Relaxed structures from a DFT study of interstitial H near the interface of HfO2 on Si(001)

They can include metastable forms and reference structures, such as a clean host or a free molecule. Learned potentials proposed many of the starting structures, and made any amorphous part.

A periodic cell (H5Hf39O90Si104, net moment 1 μB), relaxed in r2SCAN:
238
Lattice="10.8885 0 0 0 10.8885 0 -0.3885 -0.5417 31.6355" pbc="T T T"
O 1.328 9.34 0.157
O 1.192 4.141 0.271
Si 7.64 8.377 0.377
Si 0.161 10.473 0.396
Si 5.362 10.708 0.422
Si 2.408 3.068 0.535
Si 10.87 5.184 0.647
Si 7.446 3.172 0.729
Si 5.83 4.967 0.717
Si 2.393 8.212 0.681
Si 1.237 1.307 1.67
Si 9.326 9.471 1.688
Si 6.537 1.331 1.838
Si 9.304 4.019 1.918
Si 3.975 4.099 1.923
Si 6.696 6.789 1.889
Si 3.929 9.495 1.87
Si 1.141 6.74 1.965
Si 8.013 -0.027 3.105
Si 10.726 2.595 3.137
Si 2.551 0.009 3.168
Si 5.282 8.118 3.22
Si 10.627 8.145 3.195
Si 5.218 2.651 3.277
Si 2.586 5.435 3.268
Si 8.051 5.464 3.288
Si 9.355 1.297 4.534
Si 1.188 4.007 4.525
Si 1.157 9.517 4.513
Si 6.664 9.508 4.522
Si 3.874 1.308 4.621
Si 6.628 4.057 4.567
Si 3.912 6.799 4.617
Si 9.381 6.797 4.649
Si 5.289 -0.05 5.914
Si 10.698 -0.044 5.917
Si 2.523 2.686 5.948
Si 8.004 2.681 5.899
Si 5.268 5.409 5.946
Si 10.754 5.391 5.924
Si 2.518 8.163 5.913
Si 7.984 8.161 5.94
Si 1.16 1.322 7.285
Si 6.64 1.323 7.28
Si 3.898 4.048 7.306
Si 9.362 4.045 7.264
Si 1.202 6.766 7.298
Si 6.629 6.788 7.287
Si 3.907 9.493 7.271
Si 9.35 9.498 7.308
Si 2.546 -0.033 8.618
Si 5.273 2.679 8.648
Si 10.708 2.696 8.641
Si 8.003 5.419 8.613
Si 5.25 8.127 8.643
Si 7.987 -0.033 8.668
Si 2.556 5.415 8.68
Si 10.708 8.121 8.651
Si 3.886 1.316 9.999
Si 9.358 1.346 10.007
Si 1.177 4.042 10.025
Si 6.64 4.076 9.977
Si 3.929 6.768 10.043
Si 9.35 6.751 10.012
Si 1.207 9.486 9.984
Si 6.597 9.485 10.014
Si -0.137 -0.019 11.325
Si 8.007 2.744 11.336
Si 5.221 -0.042 11.374
Si 2.543 2.675 11.38
Si 5.287 5.388 11.394
Si 10.717 5.408 11.393
Si 2.556 8.138 11.374
Si 7.94 8.081 11.352
Si 6.572 1.424 12.622
Si 9.344 9.491 12.577
Si 1.224 6.757 12.739
Si 1.198 1.316 12.762
Si 3.902 4.024 12.755
Si 9.358 4.059 12.77
Si 6.625 6.72 12.805
Si 3.879 9.479 12.788
Si 7.971 0.033 13.803
Si 10.683 8.158 13.955
Si -0.136 2.708 14.11
Si 5.274 2.698 14.136
Si 2.609 5.406 14.135
Si 5.212 8.068 14.135
Si 2.549 -0.018 14.181
Si 8.01 5.369 14.203
Si 6.674 9.579 15.147
Si 9.239 1.316 15.269
Si 9.476 6.777 15.414
Si 1.122 9.44 15.411
Si 3.981 1.298 15.564
Si 6.609 4.027 15.603
Si 3.92 6.714 15.647
Si 1.117 3.927 15.772
Si 8.117 8.351 16.433
Si 10.33 -0.272 16.546
Si 5.564 -0.022 16.748
Si 2.016 7.674 16.657
Si 7.698 2.289 16.774
Si 0.357 5.962 16.759
Si 2.963 2.94 16.93
H 0.211 3.271 16.853
Si 5.17 5.213 17.109
O 9.182 9.5 17.19
O 6.653 1.101 17.313
O 6.987 7.662 17.336
O 4.072 4.021 17.574
O 10.604 0.435 18.01
H 8.4 2.827 17.964
O 5.011 9.899 17.97
H 2.202 8.124 18.053
O 0.027 5.576 18.292
O 2.473 2.303 18.362
O 5.755 5.768 18.536
Hf 5.982 8.007 19.046
Hf 9.24 10.242 19.299
O 7.725 8.997 19.41
Hf 1.006 1.413 19.455
O 1.68 10.306 19.541
O 3.913 7.887 19.578
Hf 3.681 10 19.711
O 10.602 2.871 19.772
O 8.099 0.908 19.878
O 8.582 6.162 19.852
O 4.352 1.049 19.973
O 5.984 3.018 20.027
Hf 10.133 4.885 19.979
Hf 3.953 3.158 20.196
O 10.122 8.758 20.3
Hf 6.836 4.958 20.444
O 2.489 4.551 20.485
O 5.494 9.711 20.626
O 8.519 3.787 20.653
O 10.497 0.396 20.773
Hf 6.268 0.873 20.788
O 6.527 7.135 20.753
O 2.085 1.959 21.079
O 4.822 5.064 21.05
Hf 3.339 6.614 21.135
Hf 8.394 7.858 21.17
Hf 9.218 2.024 21.378
Hf 0.865 9.59 21.476
O 0.363 5.287 21.555
O 1.525 7.656 21.578
O 2.957 10.067 21.64
O 7.616 9.926 21.892
O 7.321 1.948 22.184
O 4.049 2.885 22.241
Hf 1.677 3.809 22.286
O 4.423 7.665 22.33
O 9.15 6.358 22.415
O 6.911 4.949 22.493
O -0.214 2.833 22.558
O 5.255 0.47 22.655
Hf 3.209 0.875 22.74
O 10.185 8.747 22.845
Hf 5.701 9.11 22.758
O 3.042 5.439 22.934
Hf 0.172 6.778 23.004
Hf 5.026 4.535 23.219
O 7.426 7.976 23.241
O 1.079 -0.241 23.264
O 9.232 0.779 23.398
O 2.051 2.262 23.688
Hf 8.626 9.769 23.718
Hf 7.847 6.018 24.015
Hf 0.218 1.487 24.09
Hf 6.793 1.496 24.095
O 0.874 5.05 24.065
O 1.647 7.739 24.347
O 6 3.256 24.4
O 6.682 10.363 24.447
O 3.312 -0.245 24.493
O 5.739 6.001 24.511
O 9.945 6.667 24.84
O 4.975 8.595 24.754
Hf 2.628 5.999 24.951
O 3.676 4.248 25.092
O 8.556 4.431 25.213
Hf 1.67 9.588 25.266
O 0.259 2.869 25.543
O 5.137 1.347 25.593
O 8.879 9.627 25.706
O 0.737 0.409 25.798
O 8.007 1.524 25.765
Hf 10.527 4.814 25.769
O 7.662 7.056 25.839
Hf 4.798 10.284 25.893
Hf 5.685 7.261 26.098
Hf 4.39 3.002 26.41
O 3.672 6.839 26.491
O 1.422 5.668 26.551
Hf 9.421 7.781 26.572
O 0.361 8.717 26.734
Hf 7.808 3.297 26.846
O 3.067 9.495 26.786
O 5.949 4.195 26.897
O 6.239 9.203 27.052
Hf 8.022 -0.127 27.31
O 2.518 2.703 27.346
Hf 0.49 1.835 27.363
O 9.785 3.391 27.359
O 9.903 6.001 27.512
O 4.508 0.332 27.939
O 9.831 0.505 27.867
O 7.107 1.707 28.018
Hf 2.347 6.678 28.122
O 6.13 6.737 28.111
O 8.908 8.907 28.216
O 1.446 0.229 28.553
O 7.836 4.331 28.744
O 3.687 5.296 28.681
Hf -0.058 9.729 28.69
O 4.744 2.958 28.768
Hf 3.135 9.939 28.806
Hf 5.868 4.895 28.882
Hf 10.101 4.635 29.021
O 1.653 8.472 29.004
O 0.541 2.985 29.095
O 6.947 -0.438 29.192
Hf 2.517 3.629 29.158
O 1.212 5.377 29.186
O 4.39 8.447 29.242
Hf 6.372 8.485 29.175
Hf 5.648 1.172 29.278
O 7.493 7.355 30.487
O 10.214 10.243 30.516
O 4.434 -0.03 30.645
O 2.786 2.431 30.74
O 5.365 4.864 30.799
H 7.268 2.292 30.885
O 9.775 5.122 30.916
H 2.657 6.99 31.163
O 6.092 9.017 31.578

A periodic cell (H5Hf39O90Si104, net moment 1 μB), relaxed in r2SCAN:
238
Lattice="10.8885 0 0 0 10.8885 0 -0.3885 -0.5417 31.6355" pbc="T T T"
O 1.306 9.329 0.15
O 1.178 4.133 0.269
Si 7.628 8.37 0.376
Si 0.149 10.472 0.393
Si 5.346 10.699 0.417
Si 2.398 3.065 0.53
Si 10.861 5.18 0.646
Si 7.428 3.169 0.721
Si 5.814 4.965 0.715
Si 2.376 8.206 0.674
Si 1.226 1.303 1.663
Si 9.313 9.469 1.682
Si 6.52 1.327 1.828
Si 9.287 4.014 1.907
Si 3.961 4.098 1.919
Si 6.682 6.784 1.886
Si 3.911 9.489 1.863
Si 1.129 6.736 1.962
Si 7.996 -0.031 3.095
Si 10.708 2.588 3.121
Si 2.536 0.004 3.161
Si 5.264 8.112 3.212
Si 10.612 8.141 3.188
Si 5.202 2.647 3.269
Si 2.571 5.431 3.263
Si 8.036 5.458 3.281
Si 9.337 1.292 4.523
Si 1.166 3.999 4.506
Si 1.14 9.513 4.505
Si 6.646 9.504 4.509
Si 3.857 1.305 4.612
Si 6.611 4.052 4.559
Si 3.895 6.795 4.61
Si 9.366 6.792 4.64
Si 5.271 -0.056 5.901
Si 10.679 -0.048 5.907
Si 2.497 2.683 5.929
Si 7.986 2.675 5.889
Si 5.25 5.405 5.937
Si 10.739 5.38 5.907
Si 2.501 8.159 5.905
Si 7.965 8.156 5.926
Si 1.141 1.319 7.272
Si 6.618 1.317 7.267
Si 3.867 4.045 7.284
Si 9.346 4.038 7.25
Si 1.185 6.755 7.279
Si 6.611 6.787 7.274
Si 3.892 9.491 7.261
Si 9.329 9.492 7.294
Si 2.525 -0.036 8.603
Si 5.232 2.67 8.618
Si 10.691 2.691 8.63
Si 7.985 5.412 8.593
Si 5.235 8.126 8.634
Si 10.685 8.101 8.625
Si 7.967 -0.037 8.655
Si 2.542 5.417 8.669
Si 6.596 4.072 9.927
Si 1.19 9.461 9.948
Si 3.858 1.313 9.991
Si 9.337 1.341 9.992
Si 1.16 4.043 10.009
Si 9.329 6.741 9.998
Si 3.918 6.77 10.035
Si 6.581 9.485 10.01
Si 10.733 -0.054 11.282
Si 7.948 2.741 11.282
Si 7.927 8.073 11.343
Si 5.198 -0.042 11.369
Si 2.525 2.687 11.372
Si 5.287 5.387 11.373
Si 10.705 5.407 11.379
Si 2.541 8.145 11.361
Si 6.551 1.425 12.614
Si 9.338 9.472 12.571
Si 1.178 1.274 12.7
Si 3.918 4.028 12.732
Si 9.272 4.072 12.694
Si 1.219 6.761 12.72
Si 6.614 6.723 12.806
Si 3.863 9.483 12.794
Si 7.927 -0.007 13.774
Si 10.502 2.52 13.881
Si 10.688 8.152 13.959
Si 5.266 2.706 14.14
Si 2.672 5.458 14.094
Si 5.207 8.071 14.149
Si 2.53 0.007 14.177
Si 8.014 5.379 14.207
H 0.535 3.295 15.043
Si 6.667 9.566 15.152
Si 9.157 1.249 15.271
Si 9.507 6.76 15.436
Si 1.121 9.461 15.401
Si 3.956 1.32 15.573
Si 6.611 4.038 15.603
Si 3.936 6.728 15.673
Si 1.585 4.327 15.794
Si 8.13 8.346 16.436
Si 10.331 -0.273 16.548
Si 5.548 -0.021 16.745
Si 2.038 7.737 16.675
Si 7.669 2.288 16.772
Si 0.402 6.007 16.838
Si 3.046 2.994 16.995
Si 5.215 5.211 17.159
O 9.195 9.493 17.199
O 6.62 1.112 17.325
O 6.991 7.68 17.341
O 4.227 3.95 17.722
H 8.409 2.806 17.949
O 10.606 0.453 18.002
H 2.27 8.239 18.046
O 5.006 9.898 17.967
O 0.02 5.561 18.337
O 2.44 2.35 18.369
O 5.81 5.793 18.57
Hf 6.003 8.017 19.067
Hf 9.252 10.248 19.306
O 7.746 8.998 19.419
Hf 1.011 1.42 19.473
O 1.688 10.317 19.545
O 3.932 7.891 19.591
Hf 3.692 10.008 19.712
O 10.599 2.873 19.776
O 8.106 0.911 19.889
O 8.585 6.166 19.87
O 4.354 1.066 19.955
Hf 10.133 4.886 20.025
O 6.006 3.019 20.071
Hf 3.969 3.176 20.192
O 10.142 8.765 20.301
O 2.507 4.563 20.495
Hf 6.854 4.973 20.471
O 5.51 9.732 20.623
O 8.525 3.788 20.687
O 10.506 0.399 20.78
Hf 6.27 0.905 20.789
O 6.543 7.16 20.788
O 2.094 1.968 21.089
O 4.838 5.078 21.06
Hf 3.351 6.625 21.147
Hf 8.418 7.871 21.19
Hf 9.228 2.02 21.397
Hf 0.878 9.594 21.482
O 0.391 5.291 21.578
O 1.538 7.663 21.587
O 2.968 10.077 21.64
O 7.644 9.912 21.896
O 7.334 1.946 22.203
O 4.053 2.898 22.248
Hf 1.704 3.813 22.3
O 4.43 7.681 22.341
O 9.167 6.353 22.422
O 6.921 4.95 22.516
O -0.194 2.837 22.562
O 5.263 0.477 22.654
Hf 3.22 0.879 22.747
O 10.195 8.746 22.846
Hf 5.725 9.113 22.756
O 3.058 5.451 22.946
Hf 0.189 6.781 23.018
Hf 5.033 4.54 23.231
O 1.088 -0.237 23.27
O 7.449 7.978 23.264
O 9.252 0.783 23.403
O 2.067 2.265 23.703
Hf 8.642 9.775 23.729
Hf 7.862 6.023 24.029
Hf 0.232 1.494 24.098
Hf 6.799 1.499 24.11
O 0.891 5.055 24.082
O 5.994 3.257 24.419
O 1.657 7.745 24.355
O 6.699 10.367 24.44
O 3.321 -0.243 24.498
O 5.751 6.006 24.522
O 9.957 6.672 24.85
O 4.993 8.602 24.758
Hf 2.64 6.009 24.965
O 3.684 4.258 25.101
O 8.57 4.433 25.225
Hf 1.677 9.594 25.274
O 5.149 1.341 25.603
O 0.27 2.876 25.55
O 8.885 9.63 25.717
O 0.746 0.415 25.805
O 8.017 1.526 25.773
Hf 10.542 4.82 25.78
O 7.676 7.055 25.855
Hf 4.8 10.282 25.902
Hf 5.698 7.268 26.102
Hf 4.407 3.006 26.409
O 3.685 6.853 26.499
O 1.436 5.681 26.566
Hf 9.431 7.785 26.584
O 0.368 8.725 26.74
O 3.07 9.503 26.793
Hf 7.824 3.299 26.858
O 5.964 4.196 26.905
O 6.248 9.207 27.059
Hf 8.03 -0.127 27.322
O 2.533 2.705 27.346
Hf 0.501 1.84 27.369
O 9.799 3.397 27.369
O 9.917 6.007 27.523
O 4.516 0.331 27.947
O 9.839 0.512 27.871
O 7.115 1.707 28.027
Hf 2.369 6.69 28.136
O 6.141 6.739 28.115
O 8.918 8.912 28.225
O 1.454 0.236 28.56
O 3.704 5.298 28.677
Hf -0.05 9.735 28.695
O 4.755 2.959 28.773
O 7.848 4.331 28.752
Hf 3.14 9.948 28.819
Hf 5.883 4.898 28.887
Hf 10.122 4.641 29.028
O 1.656 8.482 29.013
O 0.559 2.992 29.098
O 6.95 -0.44 29.203
Hf 2.535 3.633 29.157
O 1.231 5.385 29.197
O 4.378 8.429 29.229
Hf 6.364 8.485 29.18
Hf 5.657 1.174 29.285
O 7.484 7.348 30.486
O 10.208 10.254 30.515
O 4.418 -0.045 30.636
O 2.788 2.432 30.741
O 5.356 4.869 30.798
H 7.25 2.291 30.875
O 9.774 5.131 30.916
H 2.643 6.984 31.158
O 6.076 9.007 31.572

A periodic cell (H5Hf39O90Si104, charge +1), relaxed in r2SCAN:
238
Lattice="10.8885 0 0 0 10.8885 0 -0.3885 -0.5417 31.6355" pbc="T T T"
O 1.318 9.355 0.152
O 1.186 4.153 0.265
Si 7.635 8.381 0.382
Si 0.15 10.486 0.398
Si 5.352 10.706 0.418
Si 2.398 3.077 0.535
Si 10.863 5.194 0.643
Si 7.435 3.183 0.72
Si 5.818 4.977 0.719
Si 2.381 8.222 0.673
Si 1.225 1.32 1.667
Si 9.317 9.483 1.687
Si 6.525 1.341 1.824
Si 9.293 4.03 1.908
Si 3.963 4.112 1.919
Si 6.685 6.798 1.888
Si 3.916 9.502 1.865
Si 1.13 6.753 1.957
Si 8.002 -0.012 3.094
Si 10.714 2.609 3.127
Si 2.541 0.021 3.159
Si 5.27 8.13 3.214
Si 10.618 8.158 3.188
Si 5.208 2.663 3.265
Si 2.576 5.451 3.258
Si 8.043 5.474 3.28
Si 9.341 1.312 4.522
Si 1.175 4.024 4.508
Si 1.145 9.531 4.502
Si 6.652 9.525 4.507
Si 3.862 1.323 4.608
Si 6.616 4.07 4.555
Si 3.899 6.814 4.607
Si 9.37 6.812 4.636
Si 5.277 -0.033 5.897
Si 10.685 -0.028 5.902
Si 2.509 2.705 5.926
Si 7.992 2.697 5.886
Si 5.256 5.425 5.93
Si 10.745 5.408 5.906
Si 2.506 8.179 5.901
Si 7.972 8.178 5.921
Si 9.353 4.064 7.243
Si 1.148 1.343 7.263
Si 6.624 1.341 7.264
Si 3.881 4.066 7.284
Si 1.186 6.785 7.282
Si 6.617 6.809 7.265
Si 3.896 9.513 7.252
Si 9.334 9.516 7.289
Si 2.535 -0.008 8.592
Si 7.971 -0.015 8.648
Si 5.252 2.699 8.624
Si 10.696 2.714 8.619
Si 7.998 5.443 8.584
Si 5.241 8.15 8.62
Si 10.692 8.142 8.632
Si 2.542 5.434 8.658
Si 6.628 4.102 9.932
Si 3.87 1.335 9.98
Si 9.343 1.366 9.98
Si 1.162 4.061 10.002
Si 3.916 6.794 10.01
Si 9.332 6.776 9.994
Si 1.191 9.518 9.953
Si 6.584 9.506 9.998
Si 10.732 0.002 11.303
Si 7.977 2.763 11.29
Si 5.291 5.42 11.346
Si 7.926 8.107 11.34
Si 2.545 8.177 11.33
Si 5.208 -0.019 11.356
Si 2.524 2.693 11.36
Si 10.703 5.429 11.366
Si 6.572 1.441 12.6
Si 9.336 9.513 12.568
Si 1.171 1.337 12.747
Si 3.929 4.041 12.683
Si 9.303 4.094 12.72
Si 1.215 6.801 12.684
Si 6.597 6.754 12.786
Si 3.861 9.504 12.763
Si 7.969 0.061 13.796
Si 10.674 8.171 13.94
Si 2.669 5.464 14.034
Si 5.283 2.736 14.101
Si 10.656 2.708 14.065
Si 5.191 8.106 14.128
Si 2.497 -0.025 14.159
Si 7.977 5.399 14.176
Si 6.658 9.615 15.138
Si 1.049 4.301 15.243
Si 9.208 1.332 15.309
Si 9.417 6.821 15.39
Si 1.1 9.432 15.422
Si 4.001 1.269 15.473
Si 6.604 4.051 15.591
Si 3.904 6.745 15.638
H 1.83 3.421 16.339
Si 8.078 8.385 16.435
Si 10.326 -0.264 16.559
Si 0.266 5.953 16.72
Si 1.968 7.644 16.666
Si 5.553 -0.014 16.755
Si 7.664 2.318 16.797
Si 3.156 2.775 17.022
Si 5.172 5.245 17.087
O 9.165 9.515 17.189
O 6.603 1.141 17.319
O 6.958 7.678 17.331
O 4.06 4.031 17.51
O 10.624 0.427 18.02
H 8.364 2.857 17.988
O 4.981 9.917 17.963
H 2.158 8.062 18.072
O -0.005 5.357 18.188
O 2.509 2.21 18.369
O 5.729 5.768 18.529
Hf 5.982 7.981 19.074
Hf 9.257 10.217 19.308
O 7.738 8.977 19.417
Hf 1.019 1.369 19.517
O 3.912 7.865 19.584
O 1.686 10.266 19.558
Hf 3.688 9.978 19.735
O 10.614 2.826 19.776
O 8.616 6.135 19.843
O 8.123 0.886 19.883
O 4.397 1.017 20.012
O 6.015 3.024 20.014
Hf 10.142 4.838 19.975
Hf 4.012 3.127 20.315
O 10.139 8.73 20.3
O 2.521 4.508 20.508
Hf 6.86 4.926 20.476
O 5.505 9.651 20.628
O 8.549 3.765 20.689
O 10.515 0.365 20.792
Hf 6.306 0.777 20.823
O 6.552 7.091 20.751
O 2.118 1.932 21.109
O 4.847 5.034 21.095
Hf 3.353 6.582 21.157
Hf 8.416 7.832 21.175
Hf 9.224 1.989 21.41
O 0.376 5.266 21.542
Hf 0.879 9.553 21.502
O 1.542 7.623 21.59
O 2.97 10.036 21.658
O 7.607 9.936 21.895
O 7.318 1.914 22.197
O 4.107 2.838 22.31
Hf 1.675 3.796 22.313
O 4.442 7.633 22.341
O 9.16 6.336 22.417
O 6.935 4.921 22.518
O -0.202 2.812 22.567
O 5.261 0.408 22.677
Hf 3.215 0.832 22.783
O 10.19 8.725 22.839
Hf 5.704 9.081 22.798
O 3.054 5.411 22.951
Hf 0.18 6.752 23.013
O 7.446 7.968 23.232
O 1.094 -0.258 23.274
Hf 5.052 4.523 23.27
O 9.254 0.759 23.39
O 2.059 2.245 23.703
Hf 8.635 9.756 23.729
Hf 7.868 6.008 24.032
Hf 0.229 1.467 24.111
Hf 6.79 1.479 24.117
O 0.879 5.029 24.067
O 6.049 3.257 24.447
O 1.651 7.721 24.353
O 3.313 -0.275 24.518
O 5.76 6.001 24.524
O 6.709 10.343 24.473
O 9.954 6.654 24.843
O 4.984 8.586 24.769
Hf 2.636 5.986 24.969
O 3.698 4.238 25.112
O 8.569 4.426 25.22
Hf 1.671 9.56 25.299
O 5.125 1.335 25.583
O 0.271 2.855 25.554
O 8.914 9.62 25.707
O 0.743 0.391 25.812
O 8.025 1.512 25.761
Hf 10.536 4.797 25.783
O 7.674 7.062 25.84
Hf 4.798 10.273 25.922
Hf 5.698 7.253 26.121
Hf 4.397 2.987 26.44
O 3.679 6.835 26.496
O 1.429 5.66 26.558
Hf 9.434 7.77 26.586
Hf 7.807 3.291 26.843
O 0.378 8.69 26.755
O 3.071 9.482 26.809
O 5.95 4.196 26.91
O 6.247 9.194 27.062
Hf 8.032 -0.137 27.311
Hf 0.494 1.825 27.379
O 2.522 2.697 27.358
O 9.785 3.379 27.362
O 9.906 5.987 27.515
O 4.509 0.329 27.945
O 9.834 0.497 27.875
O 7.097 1.695 27.999
Hf 2.354 6.68 28.135
O 6.146 6.734 28.122
O 8.914 8.9 28.219
O 1.447 0.224 28.565
O 7.841 4.317 28.747
O 3.692 5.293 28.682
Hf -0.055 9.724 28.711
O 4.751 2.953 28.776
Hf 3.139 9.938 28.836
Hf 5.877 4.892 28.892
Hf 10.099 4.626 29.027
O 1.657 8.473 29.026
O 0.542 2.982 29.101
O 6.954 -0.44 29.197
Hf 2.517 3.632 29.167
O 1.214 5.378 29.189
O 4.389 8.432 29.238
Hf 6.374 8.483 29.19
Hf 5.657 1.168 29.284
O 7.496 7.354 30.494
O 10.199 10.257 30.52
O 4.42 -0.043 30.634
O 2.784 2.431 30.745
O 5.356 4.876 30.801
H 7.253 2.307 30.873
O 9.768 5.133 30.913
H 2.647 7 31.157
O 6.084 9.017 31.572

A periodic cell (H5Hf39O90Si104, charge +1), relaxed in r2SCAN:
238
Lattice="10.8885 0 0 0 10.8885 0 -0.3885 -0.5417 31.6355" pbc="T T T"
O 1.324 9.343 0.156
O 1.193 4.141 0.272
Si 7.639 8.375 0.377
Si 0.16 10.478 0.398
Si 5.359 10.704 0.42
Si 2.41 3.069 0.531
Si 10.872 5.185 0.648
Si 7.446 3.174 0.722
Si 5.829 4.968 0.717
Si 2.39 8.213 0.674
Si 1.239 1.31 1.667
Si 9.325 9.472 1.684
Si 6.536 1.332 1.827
Si 9.303 4.019 1.912
Si 3.975 4.101 1.919
Si 6.697 6.789 1.887
Si 3.926 9.493 1.866
Si 1.143 6.742 1.96
Si 8.011 -0.025 3.094
Si 10.726 2.595 3.128
Si 2.551 0.01 3.161
Si 5.28 8.118 3.213
Si 10.627 8.147 3.187
Si 5.218 2.652 3.268
Si 2.588 5.438 3.26
Si 8.052 5.464 3.282
Si 9.353 1.297 4.523
Si 1.188 4.009 4.509
Si 1.156 9.518 4.503
Si 6.664 9.511 4.508
Si 3.874 1.31 4.61
Si 6.627 4.057 4.557
Si 3.912 6.8 4.609
Si 9.383 6.798 4.639
Si 5.289 -0.049 5.899
Si 10.695 -0.044 5.904
Si 2.521 2.69 5.93
Si 8.003 2.681 5.886
Si 5.268 5.41 5.934
Si 10.758 5.391 5.907
Si 2.517 8.165 5.902
Si 7.984 8.163 5.924
Si 9.365 4.045 7.243
Si 1.158 1.327 7.264
Si 6.636 1.323 7.266
Si 3.895 4.05 7.289
Si 1.202 6.766 7.282
Si 6.63 6.793 7.27
Si 3.908 9.497 7.255
Si 9.347 9.498 7.293
Si 2.545 -0.024 8.592
Si 5.265 2.678 8.628
Si 10.707 2.696 8.622
Si 8.01 5.421 8.586
Si 5.252 8.132 8.625
Si 10.704 8.116 8.631
Si 7.981 -0.035 8.651
Si 2.559 5.42 8.664
Si 6.641 4.082 9.936
Si 1.21 9.488 9.946
Si 3.88 1.316 9.984
Si 9.354 1.346 9.983
Si 1.176 4.044 10.002
Si 3.934 6.776 10.023
Si 9.345 6.75 9.996
Si 6.595 9.487 10.004
Si 10.738 -0.039 11.289
Si 7.984 2.735 11.298
Si 7.938 8.077 11.34
Si 2.56 8.16 11.34
Si 5.215 -0.04 11.361
Si 2.543 2.688 11.361
Si 5.309 5.396 11.359
Si 10.726 5.413 11.371
Si 6.562 1.428 12.61
Si 9.347 9.477 12.568
Si 1.218 1.274 12.718
Si 3.948 4.025 12.704
Si 9.306 4.093 12.724
Si 1.224 6.794 12.694
Si 6.623 6.726 12.801
Si 3.879 9.482 12.78
Si 7.935 -0.002 13.769
Si 10.523 2.503 13.927
Si 2.687 5.476 14.023
Si 10.686 8.154 13.957
Si 5.274 2.704 14.131
Si 5.214 8.077 14.139
Si 2.542 -0.025 14.184
Si 7.997 5.374 14.214
H 0.489 3.245 15.128
Si 6.666 9.578 15.165
Si 9.152 1.24 15.31
Si 9.473 6.773 15.418
Si 1.117 9.439 15.416
Si 3.964 1.307 15.548
Si 6.599 4.032 15.61
Si 1.545 4.346 15.677
Si 3.931 6.728 15.661
Si 8.108 8.341 16.452
Si 10.328 10.588 16.573
Si 2.016 7.693 16.682
Si 5.536 -0.018 16.755
Si 7.655 2.294 16.8
Si 0.337 5.987 16.805
Si 2.997 2.952 16.942
Si 5.179 5.207 17.141
O 9.189 9.47 17.205
O 6.608 1.115 17.331
O 6.962 7.659 17.334
O 4.124 3.976 17.627
O 10.583 0.437 18.014
H 8.401 2.81 17.972
O 4.98 9.893 17.954
H 2.238 8.155 18.067
O 2.346 2.307 18.274
O -0.006 5.481 18.287
O 5.754 5.774 18.557
Hf 5.981 8.008 19.073
Hf 9.234 10.241 19.326
O 7.73 8.986 19.406
Hf 0.998 1.411 19.488
O 1.672 10.305 19.543
O 3.914 7.892 19.588
Hf 3.677 10.011 19.719
O 10.578 2.858 19.778
O 8.092 0.911 19.887
O 4.347 1.07 19.932
O 8.576 6.152 19.856
Hf 10.116 4.871 20.022
O 6 3.023 20.052
Hf 3.971 3.177 20.253
O 10.126 8.752 20.309
O 2.501 4.561 20.496
Hf 6.846 4.961 20.483
O 5.502 9.725 20.613
O 8.519 3.784 20.703
O 10.492 0.389 20.788
Hf 6.258 0.89 20.789
O 6.53 7.14 20.776
O 2.101 1.978 21.078
O 4.831 5.067 21.078
Hf 3.342 6.623 21.158
Hf 8.401 7.863 21.193
Hf 9.214 2.009 21.411
Hf 0.867 9.586 21.491
O 0.375 5.291 21.569
O 1.533 7.657 21.589
O 2.958 10.076 21.639
O 7.643 9.906 21.883
O 7.314 1.938 22.202
O 4.066 2.882 22.27
Hf 1.681 3.821 22.309
O 4.427 7.682 22.341
O 9.157 6.355 22.418
O 6.917 4.947 22.522
O 5.248 0.459 22.649
O -0.207 2.836 22.562
Hf 3.204 0.864 22.77
Hf 5.715 9.117 22.769
O 3.048 5.447 22.949
O 10.197 8.749 22.855
Hf 0.178 6.781 23.022
O 1.09 -0.226 23.264
Hf 5.031 4.544 23.254
O 7.441 7.979 23.256
O 9.244 0.784 23.397
O 2.053 2.271 23.698
Hf 8.636 9.774 23.732
Hf 7.859 6.024 24.036
Hf 0.222 1.494 24.106
Hf 6.791 1.5 24.119
O 0.88 5.054 24.078
O 5.998 3.262 24.433
O 1.65 7.745 24.356
O 6.698 10.366 24.434
O 3.311 -0.246 24.508
O 5.748 6.012 24.526
O 9.948 6.672 24.849
O 4.988 8.607 24.762
Hf 2.632 6.01 24.972
O 3.683 4.26 25.106
O 8.565 4.434 25.225
Hf 1.668 9.587 25.29
O 5.14 1.341 25.599
O 0.268 2.876 25.554
O 8.886 9.633 25.716
O 0.737 0.413 25.805
O 8.015 1.528 25.77
Hf 10.535 4.819 25.785
O 7.67 7.062 25.853
Hf 4.791 10.284 25.915
Hf 5.693 7.272 26.111
Hf 4.405 3.008 26.419
O 3.679 6.855 26.501
O 1.428 5.681 26.566
Hf 9.425 7.786 26.589
O 0.366 8.72 26.748
O 3.064 9.502 26.803
Hf 7.818 3.303 26.861
O 5.959 4.205 26.907
O 6.245 9.212 27.06
Hf 8.029 -0.122 27.324
O 2.529 2.709 27.349
Hf 0.499 1.842 27.376
O 9.794 3.398 27.37
O 9.909 6.007 27.523
O 9.836 0.514 27.876
O 4.509 0.335 27.951
O 7.107 1.71 28.021
Hf 2.361 6.692 28.141
O 6.14 6.746 28.118
O 8.912 8.915 28.227
O 1.45 0.238 28.562
O 3.699 5.304 28.684
Hf -0.054 9.738 28.703
O 4.752 2.964 28.771
O 7.844 4.333 28.753
Hf 3.138 9.95 28.832
Hf 5.879 4.904 28.889
Hf 10.114 4.642 29.032
O 1.654 8.484 29.021
O 0.554 2.994 29.101
O 6.949 -0.432 29.203
Hf 2.53 3.637 29.161
O 1.223 5.388 29.197
O 4.383 8.439 29.237
Hf 6.37 8.491 29.186
Hf 5.652 1.179 29.287
O 7.493 7.353 30.488
O 10.21 10.257 30.523
O 4.424 -0.039 30.643
O 2.794 2.432 30.74
O 5.361 4.871 30.802
H 7.27 2.297 30.878
O 9.775 5.131 30.922
H 2.656 6.993 31.156
O 6.088 9.013 31.575
